Relaxed structures from a DFT study of the reaction O-H* + Hf(MeCp)2Me(OMe) → O-Hf(MeCp)2(OMe)* + CH4 (first ligand exchange) on α-cristobalite SiO2(101) with 4.9 single silanols per nm²

They can include metastable forms and reference structures, such as a clean host or a free molecule. Learned potentials proposed many of the starting structures, and made any amorphous part.

A slab (C13H32HfO65Si32), relaxed in r2SCAN+rVV10 with the first 40 atoms held:
143
Lattice="12.8567 0 0 -2.0524 12.6918 0 0 0 27.5" pbc="T T F"
H 7.08 2.814 6
H 3.353 5.987 6
H -0.375 9.16 6
H 8.755 12.333 6
H 1.73 0.184 6.474
H 10.859 3.357 6.474
H 7.132 6.53 6.474
H 3.405 9.703 6.474
O 5.86 1.102 7.332
O 2.133 4.275 7.332
O 11.262 7.448 7.332
O 7.535 10.621 7.332
Si 6.589 2.542 7.355
Si 2.862 5.715 7.355
Si -0.866 8.888 7.355
Si 8.264 12.061 7.355
Si 2.254 0.295 7.843
O 9.267 0.518 7.773
Si 11.383 3.467 7.843
O 5.539 3.691 7.773
Si 7.656 6.64 7.843
O 1.812 6.864 7.773
Si 3.929 9.813 7.843
O 10.941 10.037 7.773
O 0 2.816 7.898
O 9.129 5.989 7.898
O 5.402 9.162 7.898
O 1.675 12.335 7.898
Si 5.232 0.017 8.345
O 2.383 1.84 8.29
Si 1.505 3.19 8.345
O 11.512 5.013 8.29
Si 10.634 6.363 8.345
O 7.785 8.186 8.29
Si 6.907 9.536 8.345
O 4.058 11.358 8.29
O 7.806 2.577 8.414
O 4.078 5.75 8.414
O 0.351 8.923 8.414
O 9.481 12.096 8.414
Si 9.106 1.722 8.848
O 10.409 2.677 8.863
Si 5.377 4.889 8.853
O 6.678 5.846 8.864
Si 1.649 8.065 8.854
O 2.954 9.018 8.865
Si 10.782 11.239 8.855
O -0.774 12.195 8.864
O 5.271 0.664 9.815
O 1.532 3.832 9.823
O 10.668 7.006 9.821
O 6.873 10.167 9.838
O 8.923 1.156 10.346
O 5.183 4.286 10.34
O 1.437 7.499 10.353
O 10.605 10.676 10.362
O 0.099 2.143 11.229
O 9.178 5.341 11.199
O 1.797 11.65 11.219
Si 4.605 0.395 11.251
Si 0.868 3.569 11.263
Si 9.98 6.749 11.25
O 5.478 8.512 11.317
Si 6.245 9.942 11.313
O 3.543 1.578 11.558
O -0.162 4.763 11.605
O 8.967 7.958 11.583
O 5.239 11.136 11.72
Si 9.396 1.378 11.877
Si 5.652 4.486 11.878
Si 1.921 7.677 11.889
Si 11.08 10.867 11.9
O 10.868 0.765 12.125
O 7.133 3.891 12.125
O 3.386 7.043 12.096
O -0.293 10.288 12.15
O 5.761 6.052 12.238
O 9.53 2.946 12.256
Si 8.672 4.31 12.349
O 2.052 9.236 12.298
O -1.686 12.429 12.31
O 5.748 0.454 12.382
Si 12.412 1.129 12.378
O 2.029 3.582 12.391
O 11.131 6.746 12.387
Si 4.925 7.426 12.39
O 7.455 9.957 12.392
Si 1.262 10.639 12.374
Si 3.337 2.687 12.722
Si -0.402 5.888 12.747
Si 8.756 9.07 12.742
O 8.345 0.619 12.823
O 4.616 3.673 12.825
O 0.864 6.891 12.833
O 10.045 10.047 12.836
Si 5.017 12.304 12.84
O -0.23 1.843 13.833
O 8.884 5.031 13.8
O 1.507 11.365 13.822
O 5.066 8.005 13.896
H 3.211 0.963 14.125
O 2.996 1.906 14.116
H 2.427 11.363 14.131
H 0.676 1.811 14.17
H 9.783 4.977 14.154
O -0.753 5.16 14.163
H 8.677 7.391 14.22
H 5.96 8.183 14.211
O 8.434 8.323 14.156
H 8.62 11.88 14.207
H -0.426 4.262 14.287
O 4.738 11.741 14.303
H 6.967 2.183 14.453
H 9.659 2.33 15.065
C 8.512 11.739 15.287
C 6.94 1.904 15.496
H 8.566 10.662 15.494
H 4.038 9.403 15.598
O 7.309 12.294 15.712
H 4.827 1.24 15.768
H 9.36 12.231 15.779
C 9.386 2.511 16.105
H 6.675 9.262 16.065
C 5.808 1.396 16.189
Hf 5.441 12.182 16.165
H 9.436 3.588 16.291
C 8.016 2.002 16.4
C 4.548 9.834 16.445
H 10.13 2.022 16.733
C 5.939 9.763 16.679
C 6.186 1.168 17.523
C 3.974 10.627 17.459
C 7.561 1.506 17.649
H 2.928 10.876 17.559
H 8.38 10.551 17.798
C 6.235 10.482 17.868
H 5.55 0.787 18.307
C 5.019 11.02 18.341
C 7.571 10.613 18.523
H 8.154 1.442 18.551
H 7.664 11.56 19.057
H 4.91 11.62 19.232
H 7.717 9.809 19.25

A slab (C13H32HfO65Si32), relaxed in r2SCAN+rVV10 with the first 40 atoms held:
143
Lattice="12.8567 0 0 -2.0524 12.6918 0 0 0 27.5" pbc="T T F"
H 7.08 2.814 6
H 3.353 5.987 6
H -0.375 9.16 6
H 8.755 12.333 6
H 1.73 0.184 6.474
H 10.859 3.357 6.474
H 7.132 6.53 6.474
H 3.405 9.703 6.474
O 5.86 1.102 7.332
O 2.133 4.275 7.332
O 11.262 7.448 7.332
O 7.535 10.621 7.332
Si 6.589 2.542 7.355
Si 2.862 5.715 7.355
Si -0.866 8.888 7.355
Si 8.264 12.061 7.355
Si 2.254 0.295 7.843
O 9.267 0.518 7.773
Si 11.383 3.467 7.843
O 5.539 3.691 7.773
Si 7.656 6.64 7.843
O 1.812 6.864 7.773
Si 3.929 9.813 7.843
O 10.941 10.037 7.773
O 0 2.816 7.898
O 9.129 5.989 7.898
O 5.402 9.162 7.898
O 1.675 12.335 7.898
Si 5.232 0.017 8.345
O 2.383 1.84 8.29
Si 1.505 3.19 8.345
O 11.512 5.013 8.29
Si 10.634 6.363 8.345
O 7.785 8.186 8.29
Si 6.907 9.536 8.345
O 4.058 11.358 8.29
O 7.806 2.577 8.414
O 4.078 5.75 8.414
O 0.351 8.923 8.414
O 9.481 12.096 8.414
Si 9.108 1.722 8.845
O 10.407 2.68 8.862
Si 5.378 4.892 8.852
O 6.679 5.848 8.863
Si 1.649 8.063 8.852
O 2.952 9.018 8.865
Si 10.78 11.238 8.853
O -0.775 12.193 8.864
O 5.266 0.657 9.828
O 1.52 3.826 9.825
O 10.671 7.01 9.818
O 6.894 10.156 9.839
O 8.939 1.145 10.341
O 5.188 4.306 10.345
O 1.438 7.476 10.341
O 10.581 10.669 10.353
O 0.037 2.176 11.241
O 9.144 5.391 11.21
Si 9.97 6.783 11.245
O 1.733 11.675 11.186
Si 4.582 0.396 11.263
Si 0.839 3.584 11.262
O 5.444 8.551 11.334
Si 6.243 9.961 11.306
O 3.561 1.608 11.596
O -0.171 4.8 11.591
O 8.973 8.01 11.555
O 5.266 11.193 11.655
Si 9.376 1.408 11.874
Si 5.646 4.532 11.882
Si 1.91 7.684 11.877
Si 11.052 10.882 11.889
O 7.12 3.928 12.15
O 3.372 7.053 12.116
O -0.332 10.275 12.129
O 10.831 0.781 12.195
O 9.525 2.984 12.205
O 5.758 6.098 12.241
O 2.037 9.253 12.233
Si 1.222 10.641 12.33
O -1.702 12.449 12.263
O 5.692 0.382 12.435
Si 12.39 1.141 12.39
O 1.999 3.59 12.39
Si 8.663 4.339 12.351
O 11.112 6.77 12.391
Si 4.904 7.461 12.411
O 7.428 9.966 12.413
Si 3.329 2.735 12.736
Si -0.416 5.916 12.74
Si 8.747 9.092 12.74
O 8.273 0.705 12.809
O 4.595 3.738 12.825
O 0.847 6.92 12.831
O 10.009 10.099 12.845
Si 5.02 12.295 12.832
O -0.2 1.825 13.848
O 8.902 5.019 13.818
O 1.464 11.337 13.784
O 5.028 8.039 13.921
H 9.812 4.979 14.146
O 8.446 8.316 14.139
H 2.39 11.406 14.059
H 0.714 1.775 14.165
O 2.978 2.035 14.166
O -0.769 5.181 14.152
H 8.688 7.384 14.194
H 5.897 8.345 14.201
H 7.758 12.118 14.213
H -0.378 4.314 14.308
O 4.859 11.628 14.266
H 3.432 1.215 14.392
H 6.641 2.424 14.56
H 9.098 2.174 14.827
C 7.628 12.091 15.282
H 10.708 2.218 15.538
H 2.786 10.031 15.542
C 6.392 2.38 15.627
C 9.664 1.959 15.734
H 5.336 2.652 15.738
H 7.64 9.899 15.708
H 1.172 12.187 15.97
C 9.561 0.522 16.125
O 6.628 1.104 16.143
H 6.99 3.136 16.146
C 7.553 10.913 16.07
Hf 5.265 11.997 16.227
C 3.248 10.422 16.435
H 9.292 2.608 16.526
H 4.167 0.843 16.655
H 4.83 8.899 16.812
C 1.744 12.522 16.834
C 4.34 9.815 17.106
C 2.868 11.587 17.136
C 9.388 0.031 17.449
C 7.406 11.31 17.413
H 1.057 12.577 17.681
C 4.625 10.601 18.245
C 3.748 11.707 18.243
H 9.267 0.644 18.331
H 7.359 10.649 18.262
H 5.366 10.392 18.997
H 3.727 12.505 18.973

A slab (C13H32HfO65Si32), relaxed in r2SCAN+rVV10 with the first 40 atoms held:
143
Lattice="12.8567 0 0 -2.0524 12.6918 0 0 0 27.5" pbc="T T F"
H 7.08 2.814 6
H 3.353 5.987 6
H -0.375 9.16 6
H 8.755 12.333 6
H 1.73 0.184 6.474
H 10.859 3.357 6.474
H 7.132 6.53 6.474
H 3.405 9.703 6.474
O 5.86 1.102 7.332
O 2.133 4.275 7.332
O 11.262 7.448 7.332
O 7.535 10.621 7.332
Si 6.589 2.542 7.355
Si 2.862 5.715 7.355
Si -0.866 8.888 7.355
Si 8.264 12.061 7.355
Si 2.254 0.294 7.843
O 9.266 0.518 7.774
Si 11.383 3.467 7.843
O 5.539 3.691 7.774
Si 7.656 6.64 7.843
O 1.812 6.864 7.774
Si 3.929 9.813 7.843
O 10.942 10.037 7.774
O 0 2.816 7.898
O 9.129 5.989 7.898
O 5.402 9.162 7.898
O 1.675 12.335 7.898
Si 5.232 0.017 8.345
O 2.383 1.84 8.29
Si 1.505 3.19 8.345
O 11.512 5.013 8.29
Si 10.634 6.363 8.345
O 7.785 8.186 8.29
Si 6.907 9.536 8.345
O 4.058 11.358 8.29
O 7.806 2.577 8.414
O 4.078 5.75 8.414
O 0.351 8.923 8.414
O 9.48 12.096 8.414
Si 9.11 1.722 8.845
Si 5.378 4.889 8.848
Si 10.775 11.236 8.849
O 10.408 2.68 8.863
O 6.678 5.849 8.864
Si 1.651 8.065 8.859
O 2.953 9.021 8.863
O -0.774 12.187 8.867
O 5.256 0.642 9.828
O 1.543 3.83 9.826
O 10.675 7.011 9.819
O 6.874 10.184 9.831
O 8.951 1.146 10.343
O 5.202 4.27 10.33
O 10.523 10.657 10.334
O 1.479 7.503 10.366
O 0.13 2.138 11.242
O 9.198 5.354 11.208
Si 4.617 0.417 11.288
Si 0.891 3.567 11.272
Si 10 6.76 11.255
O 5.465 8.554 11.312
Si 6.255 9.969 11.309
O 1.809 11.681 11.329
O 3.588 1.627 11.595
O -0.141 4.761 11.613
O 8.986 7.965 11.594
O 5.263 11.17 11.735
Si 11.074 10.828 11.846
Si 9.451 1.383 11.863
Si 5.695 4.507 11.853
Si 1.946 7.701 11.908
O -0.314 10.18 11.947
O 10.911 0.755 12.134
O 7.167 3.897 12.122
O 9.581 2.954 12.222
O 5.808 6.081 12.161
O 3.416 7.083 12.163
O -1.637 12.388 12.24
Si 8.711 4.305 12.347
O 2.049 9.256 12.324
O 5.787 0.5 12.397
Si 12.469 1.087 12.369
O 2.046 3.589 12.407
O 11.154 6.75 12.39
Si 4.97 7.444 12.388
O 7.468 9.975 12.381
Si 1.178 10.62 12.387
Si -0.376 5.895 12.747
Si 8.763 9.087 12.741
O 8.392 0.651 12.824
Si 3.38 2.74 12.753
O 4.657 3.738 12.83
O 0.891 6.893 12.839
O 10.058 10.052 12.843
Si 5.057 12.349 12.837
O -0.144 1.746 13.844
O 8.926 4.989 13.814
O 5.231 7.977 13.899
O 1.086 11.245 13.867
H 6.164 8.058 14.144
H 0.771 1.706 14.156
O 3.067 2.046 14.184
H 9.828 4.941 14.16
O -0.725 5.177 14.171
O 8.398 8.352 14.153
H -0.34 4.308 14.325
H 8.753 7.466 14.286
H 1.795 11.712 14.342
O 4.819 11.822 14.324
H 6.898 2.351 14.377
H 3.709 1.44 14.601
H 3.023 9.146 14.919
H 9.089 1.035 15.224
C 7.107 2.05 15.395
H 4.726 3.392 15.512
H 5.562 9.568 15.704
O 4.449 0.092 15.768
C 8.273 1.37 15.846
C 2.681 9.264 15.947
H 1.699 9.735 15.929
H 2.433 0.443 16.023
Hf 4.361 12.428 16.163
H 2.561 8.26 16.365
C 6.282 2.312 16.509
C 5.038 3.133 16.52
C 5.07 10.042 16.536
C 1.22 12.68 16.553
C 3.674 10.036 16.749
H 0.965 11.634 16.746
H 4.207 2.629 17.014
H 5.222 4.065 17.06
C 8.152 1.186 17.235
H 3.393 0.5 17.514
C 5.684 10.835 17.53
C 6.903 1.729 17.641
H 6.744 11.015 17.627
H 8.875 0.712 17.879
C 3.431 10.835 17.902
H 2.464 11.023 18.345
C 4.664 11.317 18.389
H 6.523 1.768 18.652
H 4.804 11.944 19.256

A slab (C13H32HfO65Si32), relaxed in r2SCAN+rVV10 with the first 40 atoms held:
143
Lattice="12.8567 0 0 -2.0524 12.6918 0 0 0 27.5" pbc="T T F"
H 7.08 2.814 6
H 3.353 5.987 6
H -0.375 9.16 6
H 8.755 12.333 6
H 1.73 0.184 6.474
H 10.859 3.357 6.474
H 7.132 6.53 6.474
H 3.405 9.703 6.474
O 5.86 1.102 7.332
O 2.133 4.275 7.332
O 11.262 7.448 7.332
O 7.535 10.621 7.332
Si 6.589 2.542 7.355
Si 2.862 5.715 7.355
Si -0.866 8.888 7.355
Si 8.264 12.061 7.355
Si 2.254 0.295 7.843
O 9.267 0.518 7.773
Si 11.383 3.467 7.843
O 5.539 3.691 7.773
Si 7.656 6.64 7.843
O 1.812 6.864 7.773
Si 3.929 9.813 7.843
O 10.941 10.037 7.773
O 0 2.816 7.898
O 9.129 5.989 7.898
O 5.402 9.162 7.898
O 1.675 12.335 7.898
Si 5.232 0.017 8.345
O 2.383 1.84 8.29
Si 1.505 3.19 8.345
O 11.512 5.013 8.29
Si 10.634 6.363 8.345
O 7.785 8.186 8.29
Si 6.907 9.536 8.345
O 4.058 11.358 8.29
O 7.806 2.577 8.414
O 4.078 5.75 8.414
O 0.351 8.923 8.414
O 9.481 12.096 8.414
Si 9.102 1.721 8.844
Si 5.38 4.891 8.845
Si 10.775 11.238 8.849
O 10.41 2.67 8.865
O 6.679 5.851 8.862
Si 1.651 8.064 8.856
O 2.952 9.021 8.864
O -0.773 12.188 8.868
O 5.241 0.617 9.84
O 1.567 3.81 9.835
O 10.696 7.018 9.815
O 6.901 10.189 9.829
O 8.872 1.15 10.333
O 5.222 4.273 10.325
O 10.529 10.678 10.344
O 1.474 7.481 10.355
O 9.289 5.308 11.196
Si 4.646 0.414 11.324
O 0.184 2.124 11.276
Si 0.955 3.548 11.301
Si 10.05 6.733 11.258
O 5.492 8.551 11.286
Si 6.294 9.956 11.308
O 1.827 11.687 11.419
O 3.634 1.63 11.649
O -0.093 4.734 11.632
O 9.014 7.913 11.616
O 5.315 11.159 11.748
Si 9.453 1.342 11.828
Si 5.75 4.517 11.835
O 10.915 0.668 11.921
Si 1.983 7.667 11.883
O -0.296 10.185 11.938
Si 11.088 10.82 11.853
O 7.223 3.894 12.075
O 5.882 6.094 12.136
O 3.457 7.048 12.096
O 9.627 2.903 12.216
Si 12.422 1.069 12.328
Si 8.768 4.266 12.327
O 2.073 9.219 12.304
O -1.654 12.373 12.319
O 5.852 0.511 12.395
O 2.105 3.586 12.436
O 11.215 6.741 12.382
Si 5.004 7.432 12.354
O 7.506 9.929 12.382
Si 1.201 10.58 12.428
Si 3.455 2.761 12.799
O 4.712 3.783 12.822
Si -0.327 5.875 12.753
O 0.947 6.866 12.846
Si 8.799 9.043 12.755
Si 5.1 12.342 12.841
O 8.458 0.61 12.856
O 10.09 10.018 12.851
O 12.508 1.816 13.777
O 8.978 4.955 13.794
O 5.196 7.974 13.869
O 1.193 11.113 13.932
H 9.887 4.929 14.127
O -0.681 5.172 14.183
H 8.707 7.385 14.245
H 6.092 8.17 14.167
O 8.479 8.32 14.181
O 3.258 2.107 14.261
H -0.299 4.298 14.327
O 4.855 11.769 14.328
H -1.128 12.342 14.515
H 12.505 1.278 14.574
H 3.823 1.372 14.557
H 3.663 9.529 14.683
H 4.042 12.078 14.776
H 1.358 8.195 15.045
C 3.09 9.485 15.593
C -0.925 12.209 15.565
O 4.672 0.073 15.733
C 1.878 8.783 15.788
H -1.574 10.103 15.911
Hf 1.334 11.218 15.899
H 6.116 1.508 16.01
H 2.09 1.435 16.124
C -1.105 11.002 16.285
C 1.78 0.44 16.407
C 5.316 1.011 16.566
C 3.409 10.138 16.802
H 4.612 1.778 16.906
H 4.277 10.761 16.966
C 1.457 9.006 17.117
H 5.76 0.527 17.444
H 0.568 8.595 17.573
C -0.586 11.208 17.587
C -0.058 12.515 17.67
C 2.4 9.853 17.757
H -0.596 10.492 18.394
H 3.612 0.759 18.773
C 2.564 0.475 18.891
H 2.013 1.388 19.124
C 2.42 10.236 19.202
H 2.857 11.223 19.358
H 1.419 10.236 19.636
H 3.02 9.521 19.772
H 0.442 12.506 19.754
